Relaxed point defects in Sn2GeO6 (Pbcn)

Each is one defect in a periodic cell, named by the atoms that it adds and removes. Nearby atoms may have rearranged, and its site needn't be the most stable one. Unless it was free, the lattice is the bulk crystal's, which may come from another functional.

Ge in place of one O atom (Ge17O95Sn32, charge +2), loosely relaxed in r2SCAN:
144
Lattice="0 0 -10.171 9.1773 0 -5.0855 0 -16.8334 0" pbc="T T T"
Ge 9.084 -10.404 -14.45
Sn 9.174 -15.936 -13.995
Ge 6.898 -1.893 -13.981
O 5.797 -9.098 -13.152
O 5.721 -0.68 -13.172
O 5.677 -11.756 -13.126
O 5.885 -3.346 -13.146
O 5.846 -14.667 -13.016
O 5.676 -6.241 -13.04
O 7.946 -2.18 -12.412
O 8.06 -16.163 -12.258
O 7.904 -13.47 -12.28
O 8.188 -7.849 -12.296
O 8.189 -5.098 -12.252
O 8.16 -10.476 -12.151
Ge 4.642 -6.443 -11.473
Ge 2.295 -14.961 -11.441
Ge 6.883 -14.953 -11.445
Sn 4.551 -12.19 -11.438
Sn 2.304 -3.734 -11.436
Sn 6.933 -3.703 -11.442
Sn 4.598 -0.926 -11.441
Sn 6.724 -9.344 -11.331
O 1.075 -10.716 -10.698
O 1.126 -16.182 -10.634
O 5.707 -16.167 -10.635
O 1.246 -13.531 -10.62
O 5.83 -13.499 -10.627
O 5.791 -7.682 -10.639
O 1.067 -5.112 -10.576
O 5.666 -5.042 -10.631
O 1.169 -7.791 -10.544
O 1.262 -2.2 -10.475
O 5.868 -2.183 -10.471
O 5.524 -10.626 -10.435
O 3.317 -14.654 -9.87
O 7.908 -14.65 -9.881
O 3.625 -6.16 -9.901
O 8.175 -6.192 -9.863
O 3.515 -11.793 -9.711
O 8.13 -11.767 -9.733
O 7.984 -9.056 -9.698
O 3.343 -3.335 -9.742
O 7.934 -3.333 -9.718
O 3.469 -0.677 -9.717
O 8.063 -0.663 -9.716
O 3.255 -9.143 -9.61
Sn 4.577 -15.922 -8.908
Sn 9.171 -15.913 -8.901
Sn 2.247 -13.134 -8.89
Sn 6.848 -13.112 -8.928
Ge 4.516 -10.378 -8.87
Sn 2.44 -7.371 -8.921
Sn 6.919 -7.433 -8.894
Sn 0.006 -4.692 -8.897
Sn 4.641 -4.612 -8.911
Ge 2.295 -1.897 -8.91
Ge 6.898 -1.875 -8.9
O 5.693 -9.066 -8.185
O 0.95 -11.788 -8.111
O 1.281 -3.37 -8.071
O 5.875 -3.31 -8.053
O 1.126 -0.684 -8.093
O 5.719 -0.663 -8.092
O 5.614 -11.754 -8.046
O 5.629 -6.195 -7.963
O 1.251 -14.681 -7.93
O 5.824 -14.656 -7.94
O 1.053 -6.306 -7.929
Ge 0.305 -9.179 -7.527
O 8.148 -10.619 -7.358
O 3.526 -10.624 -7.293
O 3.346 -2.177 -7.343
O 7.941 -2.181 -7.331
O 3.469 -16.175 -7.17
O 8.055 -16.179 -7.173
O 7.88 -13.551 -7.244
O 3.311 -13.505 -7.192
O 3.448 -7.711 -7.165
O 7.999 -7.74 -7.181
O 3.554 -5.056 -7.22
O 8.147 -5.069 -7.154
Sn 6.775 -9.372 -6.506
Ge 2.3 -14.962 -6.365
Ge 6.866 -14.973 -6.375
Ge 4.604 -6.438 -6.37
Sn 2.324 -3.683 -6.357
Sn 0.016 -0.909 -6.354
Sn 4.6 -0.919 -6.361
Sn 0.017 -12.18 -6.336
Sn 4.577 -12.202 -6.345
Ge 9.165 -6.525 -6.329
Ge 0.099 -6.405 -6.28
Sn 6.908 -3.697 -6.348
Sn 2.474 -9.293 -6.199
O 5.707 -7.735 -5.629
O 1.125 -16.163 -5.541
O 5.711 -16.178 -5.545
O 1.272 -13.51 -5.535
O 5.847 -13.517 -5.53
O 1.077 -5.011 -5.483
O 5.644 -5.05 -5.536
O 1.063 -10.585 -5.353
O 5.573 -10.602 -5.418
O 1.219 -7.659 -5.445
O 1.278 -2.168 -5.384
O 5.863 -2.18 -5.383
O 3.34 -14.667 -4.791
O 7.916 -14.671 -4.801
O 8.087 -11.827 -4.804
O 7.831 -9.111 -4.832
O 3.583 -6.202 -4.767
O 8.151 -6.276 -4.749
O 3.564 -11.765 -4.625
O 7.929 -3.357 -4.631
O 3.349 -3.322 -4.646
O 3.478 -0.672 -4.629
O 8.064 -0.684 -4.632
O 3.496 -9.041 -4.508
Sn 6.81 -7.538 -3.917
Sn 4.59 -15.937 -3.812
Sn 6.876 -13.16 -3.824
Sn 2.31 -13.142 -3.837
Ge 4.632 -10.366 -3.791
Ge 0 -10.31 -3.817
Sn 0.006 -4.644 -3.766
Sn 4.619 -4.644 -3.827
Ge 2.309 -1.883 -3.807
Sn 2.324 -7.417 -3.74
O 1.053 -11.783 -3.054
O 1.194 -9.062 -3.007
O 1.283 -3.335 -2.968
O 1.131 -0.666 -3.008
O 1.246 -14.644 -2.841
O 1.035 -6.208 -2.788
O 3.597 -10.593 -2.218
O 3.34 -2.188 -2.236
O 3.468 -16.171 -2.084
O 3.317 -13.505 -2.114
O 3.581 -5.066 -2.127
O 3.442 -7.715 -2.022
Sn 0.015 -12.287 -1.42
Sn 2.31 -9.325 -1.303
Sn 0.019 -0.923 -1.278

Ge in place of one O atom (Ge17O95Sn32, charge +4), loosely relaxed in r2SCAN:
144
Lattice="0 0 -10.171 9.1773 0 -5.0855 0 -16.8334 0" pbc="T T T"
Ge 9 -10.523 -14.212
Ge 6.884 -1.884 -13.982
O 5.65 -11.792 -13.174
O 5.815 -9.104 -13.157
O 5.709 -0.668 -13.175
O 5.852 -3.339 -13.145
O 5.835 -14.678 -13.008
O 5.629 -6.252 -13.005
O 8.226 -10.398 -12.359
O 7.916 -2.17 -12.411
O 8.064 -16.151 -12.266
O 7.898 -13.453 -12.303
O 8.135 -5.052 -12.27
O 8.11 -7.802 -12.196
Ge 6.883 -14.978 -11.441
Sn 4.565 -12.231 -11.448
Sn 2.292 -9.32 -11.428
Sn 6.701 -9.307 -11.362
Ge 4.578 -6.451 -11.434
Sn 2.295 -3.712 -11.43
Sn 6.869 -3.679 -11.431
Sn 4.585 -0.918 -11.446
O 1.118 -16.162 -10.651
O 1.262 -13.48 -10.657
O 5.707 -16.163 -10.634
O 5.871 -13.494 -10.634
O 5.739 -7.703 -10.599
O 1.046 -5.095 -10.594
O 5.618 -5.049 -10.61
O 5.594 -10.661 -10.475
O 0.991 -10.628 -10.547
O 1.159 -7.781 -10.538
O 1.251 -2.191 -10.462
O 5.838 -2.167 -10.458
O 3.328 -14.643 -9.91
O 7.951 -14.624 -9.906
O 3.537 -11.782 -9.755
O 8.193 -11.697 -9.799
O 3.578 -6.198 -9.844
O 8.125 -6.165 -9.833
O 7.995 -9.057 -9.748
O 3.322 -3.337 -9.726
O 7.911 -3.315 -9.73
O 3.46 -0.663 -9.72
O 8.055 -0.652 -9.723
O 3.3 -9.137 -9.601
Sn 0.004 -15.945 -8.917
Sn 4.581 -15.92 -8.913
Sn 2.278 -13.134 -8.939
Sn 6.903 -13.114 -8.945
Ge 4.59 -10.379 -8.929
Ge 9.153 -10.273 -8.891
Sn 2.371 -7.412 -8.862
Sn 6.887 -7.433 -8.872
Sn 0.005 -4.653 -8.907
Sn 4.597 -4.63 -8.885
Ge 2.296 -1.887 -8.903
Ge 6.885 -1.87 -8.898
Sn 9.142 -4.606 -8.826
O 0.935 -11.728 -8.16
O 5.656 -11.767 -8.083
O 5.736 -9.102 -8.133
O 1.265 -3.35 -8.052
O 5.856 -3.331 -8.05
O 1.128 -0.668 -8.087
O 5.715 -0.658 -8.089
O 1.233 -14.629 -7.95
O 5.846 -14.642 -7.955
O 1.016 -6.258 -7.913
O 5.598 -6.225 -7.923
O 3.504 -10.772 -7.438
O 8.143 -10.606 -7.353
O 3.341 -2.184 -7.339
O 7.928 -2.189 -7.335
O 3.466 -16.165 -7.188
O 8.062 -16.177 -7.193
O 3.312 -13.507 -7.234
O 7.905 -13.507 -7.239
O 8.01 -7.761 -7.16
O 3.525 -5.098 -7.19
O 3.445 -7.792 -7.097
O 8.114 -5.084 -7.139
Ge 0.429 -8.969 -6.954
Ge 2.301 -14.962 -6.393
Ge 6.883 -14.994 -6.399
Sn 4.626 -12.265 -6.396
Sn 0.011 -12.201 -6.393
Sn 6.866 -9.338 -6.414
Sn 0.005 -0.917 -6.36
Sn 4.593 -0.922 -6.368
Ge 9.169 -6.505 -6.314
Ge 4.609 -6.443 -6.331
Ge 0.01 -6.293 -6.281
Sn 2.311 -3.685 -6.347
Sn 6.876 -3.697 -6.338
Sn 2.965 -9.5 -6.096
O 5.705 -16.169 -5.56
O 1.123 -16.135 -5.562
O 1.304 -13.435 -5.573
O 1.051 -10.309 -5.618
O 1.082 -7.718 -5.615
O 5.751 -7.748 -5.569
O 5.847 -13.535 -5.536
O 5.468 -10.501 -5.476
O 5.625 -5.068 -5.498
O 1.054 -5.012 -5.449
O 1.268 -2.164 -5.381
O 5.845 -2.177 -5.38
O 7.925 -14.68 -4.825
O 3.349 -14.627 -4.821
O 8.007 -11.828 -4.79
O 3.54 -6.234 -4.765
O 3.484 -11.642 -4.738
O 8.153 -6.266 -4.735
O 7.967 -9.128 -4.641
O 3.331 -3.333 -4.637
O 7.908 -3.347 -4.634
O 3.461 -0.664 -4.643
O 8.058 -0.677 -4.639
O 3.554 -8.977 -4.348
Sn 2.312 -13.12 -3.855
Sn 0.005 -15.923 -3.827
Sn 4.577 -15.942 -3.831
Sn 6.865 -13.226 -3.837
Sn 6.838 -7.486 -3.848
Sn 2.27 -7.412 -3.751
Sn 4.586 -4.65 -3.798
Ge 2.3 -1.88 -3.81
Ge 4.657 -10.377 -3.723
O 1.059 -11.71 -3.091
O 1.187 -9.067 -3.034
O 1.267 -3.324 -2.957
O 1.129 -0.658 -3.008
O 1.246 -14.621 -2.871
O 0.985 -6.222 -2.82
O 3.324 -13.501 -2.157
O 3.59 -10.609 -2.188
O 3.33 -2.181 -2.239
O 3.461 -16.164 -2.103
O 3.535 -5.081 -2.11
O 3.395 -7.72 -2.013
Sn 0.02 -12.218 -1.397
Ge 2.286 -14.967 -1.301
Sn 0.008 -0.929 -1.282

Ge in place of one O atom (Ge17O95Sn32, charge +6), loosely relaxed in r2SCAN:
144
Lattice="0 0 -10.171 9.1773 0 -5.0855 0 -16.8334 0" pbc="T T T"
Ge 8.922 -10.54 -14.187
O 5.756 -9.07 -13.286
O 5.871 -3.332 -13.168
O 5.711 -0.669 -13.175
O 5.669 -11.747 -13.126
O 5.806 -14.684 -12.977
O 5.653 -6.249 -13.037
O 7.931 -2.16 -12.438
O 8.062 -16.14 -12.266
O 7.87 -13.431 -12.287
O 8.222 -10.295 -12.292
O 8.147 -5.03 -12.335
O 8.188 -7.777 -12.168
Sn 6.432 -9.36 -11.488
Ge 4.611 -6.402 -11.473
Sn 6.893 -3.652 -11.46
Ge 6.878 -14.995 -11.423
Sn 4.546 -12.266 -11.426
Sn 2.267 -9.354 -11.395
Sn 4.587 -0.928 -11.448
Ge 9.173 -9.009 -11.222
O 1.119 -16.173 -10.636
O 5.709 -16.173 -10.627
O 1.26 -13.513 -10.6
O 5.867 -13.499 -10.612
O 1.156 -7.786 -10.553
O 5.759 -7.704 -10.623
O 1.073 -5.111 -10.627
O 5.678 -5.055 -10.635
O 0.935 -10.632 -10.505
O 1.251 -2.198 -10.476
O 5.846 -2.175 -10.463
O 5.618 -10.728 -10.415
O 3.333 -14.639 -9.892
O 7.952 -14.618 -9.899
O 8.203 -6.239 -9.877
O 3.631 -6.131 -9.904
O 3.502 -11.76 -9.75
O 8.071 -9.134 -9.797
O 3.33 -3.321 -9.761
O 8.274 -11.715 -9.744
O 7.921 -3.335 -9.749
O 3.461 -0.655 -9.733
O 8.059 -0.652 -9.737
O 3.28 -9.123 -9.578
Sn 2.418 -7.307 -8.968
Sn 0.023 -4.606 -8.964
Sn 0 -15.931 -8.916
Sn 4.584 -15.925 -8.912
Sn 2.28 -13.137 -8.912
Sn 6.887 -13.133 -8.922
Ge 4.569 -10.399 -8.899
Sn 6.878 -7.389 -8.885
Sn 4.629 -4.57 -8.925
Sn 9.167 -4.613 -8.869
Ge 2.296 -1.866 -8.924
Ge 6.897 -1.856 -8.908
Ge 9.175 -10.406 -8.697
O 5.78 -9.105 -8.188
O 5.631 -11.774 -8.064
O 0.9 -11.667 -8.141
O 1.278 -3.339 -8.079
O 5.874 -3.307 -8.062
O 1.13 -0.655 -8.096
O 5.722 -0.652 -8.094
O 1.041 -6.255 -7.973
O 5.606 -6.187 -7.96
O 1.211 -14.602 -7.919
O 5.834 -14.645 -7.94
O 3.478 -10.74 -7.42
O 3.352 -2.173 -7.37
O 7.949 -2.188 -7.358
O 8.095 -10.662 -7.272
O 3.464 -16.165 -7.19
O 8.059 -16.18 -7.189
O 3.293 -13.494 -7.21
O 7.891 -13.522 -7.227
O 8.01 -7.788 -7.197
O 3.458 -7.735 -7.2
O 3.537 -5.074 -7.232
O 8.125 -5.101 -7.185
Ge 2.304 -14.982 -6.381
Ge 6.873 -15.011 -6.391
Sn 4.601 -12.267 -6.372
Sn 9.171 -12.301 -6.388
Sn 0.025 -12.247 -6.386
Sn 6.829 -9.329 -6.417
Ge 9.171 -6.499 -6.351
Ge 4.619 -6.386 -6.37
Ge 0.04 -6.236 -6.38
Sn 2.325 -3.656 -6.378
Sn 6.901 -3.681 -6.37
Sn 0.012 -0.909 -6.37
Sn 4.598 -0.923 -6.377
Sn 2.981 -9.372 -6.166
O 1.168 -10.332 -5.696
O 1.203 -7.746 -5.685
O 5.704 -16.176 -5.552
O 1.12 -16.139 -5.557
O 5.729 -7.736 -5.613
O 5.829 -13.533 -5.527
O 1.307 -13.445 -5.538
O 5.42 -10.485 -5.495
O 5.646 -5.058 -5.522
O 1.088 -5.027 -5.493
O 1.264 -2.17 -5.395
O 5.852 -2.179 -5.394
O 7.917 -14.664 -4.819
O 3.347 -14.65 -4.812
O 7.944 -11.835 -4.75
O 8.167 -6.251 -4.772
O 3.559 -6.238 -4.793
O 3.496 -11.71 -4.669
O 3.336 -3.323 -4.669
O 7.918 -3.327 -4.67
O 3.46 -0.669 -4.657
O 7.962 -9.113 -4.627
O 8.057 -0.662 -4.645
O 3.496 -9.012 -4.357
Sn 6.847 -7.452 -3.909
Sn 4.572 -15.963 -3.827
Sn 0.002 -15.931 -3.822
Sn 6.813 -13.253 -3.813
Sn 2.308 -13.179 -3.821
Ge 4.594 -10.429 -3.756
Sn 4.601 -4.608 -3.834
Ge 2.297 -1.873 -3.825
Ge 6.885 -1.864 -3.831
Sn 2.36 -7.405 -3.686
O 1.095 -11.754 -2.958
O 1.171 -9.101 -3.02
O 1.284 -3.343 -2.989
O 1.129 -0.664 -3.01
O 1.236 -14.64 -2.833
O 0.999 -6.252 -2.85
O 3.342 -2.188 -2.265
O 3.55 -5.084 -2.159
O 3.462 -16.18 -2.096
O 3.313 -13.52 -2.125
O 3.628 -10.575 -2.139
O 3.432 -7.743 -1.973
Ge 2.296 -15.003 -1.275
Sn 2.307 -3.7 -1.288
Sn 0.009 -0.928 -1.282

Ge in place of one O atom (Ge17O95Sn32, charge +3, atomic moments summing to 0.8 μB), loosely relaxed in r2SCAN:
144
Lattice="0 0 -10.171 9.1773 0 -5.0855 0 -16.8334 0" pbc="T T T"
Ge 9.096 -10.457 -14.274
Sn 9.175 -15.944 -13.998
Ge 6.893 -1.89 -13.984
O 5.788 -9.098 -13.158
O 5.874 -3.35 -13.151
O 5.716 -0.68 -13.175
O 5.652 -11.788 -13.148
O 5.841 -14.675 -13.02
O 5.66 -6.254 -13.023
O 7.936 -2.184 -12.416
O 8.061 -16.167 -12.264
O 7.898 -13.489 -12.303
O 8.168 -5.087 -12.261
O 8.106 -10.486 -12.243
O 8.164 -7.851 -12.207
Ge 6.879 -14.972 -11.451
Sn 9.166 -12.226 -11.453
Ge 4.606 -6.448 -11.458
Sn 4.552 -12.222 -11.437
Sn 2.299 -3.723 -11.436
Sn 6.903 -3.694 -11.441
Sn 4.592 -0.925 -11.445
Sn 6.668 -9.342 -11.348
O 1.123 -16.173 -10.642
O 5.709 -16.169 -10.637
O 1.258 -13.503 -10.646
O 5.856 -13.498 -10.631
O 1.043 -10.672 -10.62
O 1.161 -7.793 -10.553
O 5.753 -7.697 -10.616
O 1.061 -5.11 -10.586
O 5.65 -5.052 -10.627
O 1.258 -2.198 -10.471
O 5.857 -2.179 -10.469
O 5.548 -10.662 -10.441
O 3.325 -14.654 -9.892
O 7.934 -14.637 -9.901
O 3.603 -6.173 -9.88
O 8.163 -11.743 -9.762
O 8.168 -6.202 -9.845
O 3.519 -11.793 -9.725
O 7.971 -9.062 -9.729
O 3.335 -3.334 -9.741
O 7.925 -3.333 -9.728
O 3.467 -0.672 -9.721
O 8.063 -0.662 -9.723
O 3.28 -9.142 -9.603
Sn 4.582 -15.924 -8.913
Sn 2.263 -13.149 -8.915
Sn 6.877 -13.122 -8.93
Ge 4.558 -10.39 -8.89
Ge 9.15 -10.291 -8.906
Sn 2.399 -7.387 -8.92
Sn 6.901 -7.445 -8.879
Sn 0.007 -4.671 -8.904
Sn 4.626 -4.615 -8.909
Ge 2.298 -1.892 -8.91
Ge 6.894 -1.873 -8.903
Sn 9.169 -4.63 -8.847
O 0.94 -11.784 -8.123
O 5.633 -11.776 -8.059
O 5.721 -9.094 -8.144
O 1.279 -3.367 -8.066
O 5.871 -3.317 -8.057
O 1.127 -0.681 -8.093
O 5.719 -0.663 -8.094
O 5.642 -6.188 -7.95
O 1.243 -14.663 -7.938
O 5.844 -14.658 -7.95
O 1.037 -6.29 -7.925
O 3.531 -10.697 -7.352
O 8.147 -10.611 -7.358
O 3.344 -2.178 -7.344
O 7.941 -2.184 -7.338
O 3.471 -16.173 -7.182
O 8.063 -16.178 -7.186
O 3.315 -13.509 -7.213
O 7.901 -13.525 -7.237
O 8.009 -7.757 -7.166
O 3.493 -7.7 -7.18
O 3.56 -5.059 -7.206
Ge 0.338 -9.159 -7.112
O 8.14 -5.077 -7.148
Ge 2.306 -14.965 -6.38
Ge 6.882 -14.985 -6.387
Sn 4.598 -12.234 -6.359
Sn 6.833 -9.361 -6.439
Ge 4.636 -6.417 -6.359
Sn 2.324 -3.681 -6.356
Sn 6.9 -3.691 -6.351
Sn 0.014 -0.915 -6.359
Sn 4.601 -0.921 -6.368
Ge 9.167 -6.516 -6.324
Ge 0.065 -6.356 -6.285
Sn 2.759 -9.315 -6.198
O 1.126 -16.151 -5.555
O 5.712 -16.175 -5.555
O 1.292 -13.468 -5.554
O 0.973 -10.375 -5.57
O 1.173 -7.727 -5.567
O 5.733 -7.743 -5.604
O 5.851 -13.528 -5.537
O 5.649 -5.055 -5.514
O 1.083 -5.027 -5.468
O 5.548 -10.575 -5.432
O 1.273 -2.173 -5.384
O 5.859 -2.181 -5.385
O 3.346 -14.651 -4.808
O 7.923 -14.677 -4.814
O 8.076 -11.817 -4.773
O 3.57 -6.227 -4.775
O 3.515 -11.713 -4.677
O 7.91 -9.123 -4.709
O 8.155 -6.273 -4.739
O 7.923 -3.353 -4.636
O 3.344 -3.331 -4.643
O 3.473 -0.672 -4.64
O 8.063 -0.683 -4.639
O 3.532 -9.021 -4.44
Sn 6.828 -7.523 -3.887
Sn 0.001 -15.92 -3.826
Sn 4.587 -15.941 -3.824
Sn 6.873 -13.186 -3.84
Sn 2.313 -13.138 -3.842
Ge 4.643 -10.391 -3.767
Sn 2.295 -7.422 -3.757
Sn 4.603 -4.65 -3.815
Ge 2.308 -1.883 -3.811
O 1.055 -11.733 -3.092
O 1.189 -9.072 -3.039
O 1.279 -3.336 -2.968
O 1.132 -0.665 -3.012
O 1.249 -14.638 -2.861
O 1.015 -6.221 -2.81
O 3.595 -10.604 -2.202
O 3.338 -2.189 -2.241
O 3.467 -16.172 -2.096
O 3.32 -13.51 -2.135
O 3.562 -5.074 -2.122
O 3.415 -7.721 -2.027
Sn 0.02 -12.238 -1.404
Ge 2.29 -14.968 -1.288
Sn 2.302 -9.329 -1.288
Sn 0.017 -0.925 -1.283

Ge in place of one O atom (Ge17O95Sn32, charge +5, atomic moments summing to 0.7 μB), loosely relaxed in r2SCAN:
144
Lattice="0 0 -10.171 9.1773 0 -5.0855 0 -16.8334 0" pbc="T T T"
Ge 8.963 -10.526 -14.163
Sn 9.172 -15.929 -13.996
O 5.748 -9.065 -13.273
O 5.865 -3.334 -13.167
O 5.709 -0.673 -13.173
O 5.664 -11.747 -13.128
O 5.808 -14.682 -12.989
O 5.65 -6.248 -13.034
O 7.927 -2.163 -12.434
O 8.057 -16.149 -12.263
O 7.87 -13.459 -12.299
O 8.184 -10.354 -12.318
O 8.138 -5.026 -12.328
O 8.13 -7.762 -12.192
Sn 6.463 -9.34 -11.471
Ge 4.601 -6.407 -11.466
Sn 6.885 -3.654 -11.456
Ge 6.872 -14.988 -11.431
Sn 9.176 -12.271 -11.446
Sn 4.548 -12.242 -11.432
Sn 2.277 -9.353 -11.404
Sn 4.583 -0.924 -11.445
O 1.116 -16.169 -10.633
O 5.705 -16.172 -10.628
O 1.255 -13.5 -10.604
O 5.859 -13.497 -10.617
O 1.162 -7.78 -10.567
O 5.739 -7.695 -10.615
O 1.072 -5.105 -10.622
O 5.66 -5.047 -10.635
O 0.966 -10.633 -10.493
O 1.251 -2.194 -10.475
O 5.845 -2.17 -10.464
O 5.6 -10.706 -10.423
O 3.324 -14.641 -9.88
O 7.944 -14.625 -9.9
O 8.083 -9.11 -9.906
O 8.183 -6.216 -9.875
O 3.609 -6.139 -9.894
O 3.331 -3.32 -9.755
O 3.507 -11.759 -9.737
O 8.219 -11.744 -9.74
O 7.918 -3.333 -9.745
O 3.459 -0.656 -9.728
O 8.058 -0.654 -9.732
O 3.293 -9.122 -9.586
Sn 2.392 -7.332 -8.955
Sn 0.019 -4.615 -8.958
Sn 4.582 -15.923 -8.91
Sn 2.274 -13.127 -8.904
Sn 6.879 -13.133 -8.918
Ge 4.575 -10.388 -8.891
Sn 6.888 -7.408 -8.894
Sn 4.622 -4.585 -8.918
Sn 9.171 -4.615 -8.866
Ge 2.293 -1.869 -8.92
Ge 6.894 -1.86 -8.906
O 5.806 -9.107 -8.191
O 5.631 -11.772 -8.064
O 0.931 -11.67 -8.09
O 1.278 -3.342 -8.077
O 5.87 -3.308 -8.064
O 1.126 -0.658 -8.094
O 5.718 -0.654 -8.095
O 1.031 -6.247 -7.952
O 5.627 -6.183 -7.961
O 5.838 -14.651 -7.94
O 1.215 -14.609 -7.918
O 3.53 -10.7 -7.37
O 3.346 -2.168 -7.362
O 7.943 -2.184 -7.352
O 8.141 -10.627 -7.32
O 3.464 -16.164 -7.187
O 8.059 -16.176 -7.187
O 3.297 -13.486 -7.202
O 7.891 -13.513 -7.218
O 8.021 -7.781 -7.204
O 3.484 -7.698 -7.216
O 3.557 -5.058 -7.214
O 8.133 -5.092 -7.181
Ge 2.305 -14.976 -6.377
Ge 6.875 -15 -6.384
Sn 9.176 -12.263 -6.407
Sn 4.606 -12.241 -6.362
Sn 6.852 -9.341 -6.416
Ge 4.636 -6.401 -6.37
Ge 0.02 -6.241 -6.366
Sn 2.326 -3.661 -6.374
Sn 6.898 -3.686 -6.37
Sn 0.009 -0.911 -6.367
Sn 4.598 -0.921 -6.374
Sn 2.783 -9.307 -6.255
Ge 0.049 -9.038 -6.302
O 5.705 -16.179 -5.552
O 1.12 -16.145 -5.556
O 1.17 -7.729 -5.613
O 5.754 -7.742 -5.614
O 1.302 -13.466 -5.529
O 5.828 -13.54 -5.533
O 5.536 -10.559 -5.452
O 1.062 -10.411 -5.5
O 5.656 -5.064 -5.517
O 1.075 -5.018 -5.497
O 1.265 -2.17 -5.392
O 5.849 -2.182 -5.395
O 3.345 -14.66 -4.806
O 7.91 -14.668 -4.809
O 8.173 -6.252 -4.774
O 3.564 -6.242 -4.792
O 8.001 -11.842 -4.73
O 3.52 -11.737 -4.662
O 3.334 -3.33 -4.66
O 7.916 -3.329 -4.667
O 3.462 -0.673 -4.652
O 7.982 -9.114 -4.626
O 8.056 -0.666 -4.642
O 3.491 -9.036 -4.467
Sn 6.854 -7.461 -3.902
Sn 4.575 -15.962 -3.824
Sn 0.001 -15.927 -3.822
Sn 2.319 -13.176 -3.818
Sn 6.81 -13.228 -3.822
Ge 4.599 -10.413 -3.796
Sn 4.6 -4.626 -3.832
Ge 2.297 -1.876 -3.821
Ge 6.883 -1.87 -3.829
Ge 0.038 -10.395 -3.707
Sn 2.364 -7.428 -3.697
O 1.097 -11.756 -2.982
O 1.189 -9.089 -3.013
O 1.28 -3.336 -2.982
O 1.128 -0.664 -3.009
O 1.011 -6.244 -2.852
O 1.239 -14.642 -2.835
O 3.339 -2.186 -2.258
O 3.62 -10.571 -2.17
O 3.547 -5.08 -2.152
O 3.46 -16.176 -2.092
O 3.315 -13.518 -2.113
O 3.441 -7.745 -1.99
Ge 2.292 -14.989 -1.27
Ge -0.001 -6.5 -1.271
Sn 2.306 -3.702 -1.281
Sn 0.007 -0.924 -1.281
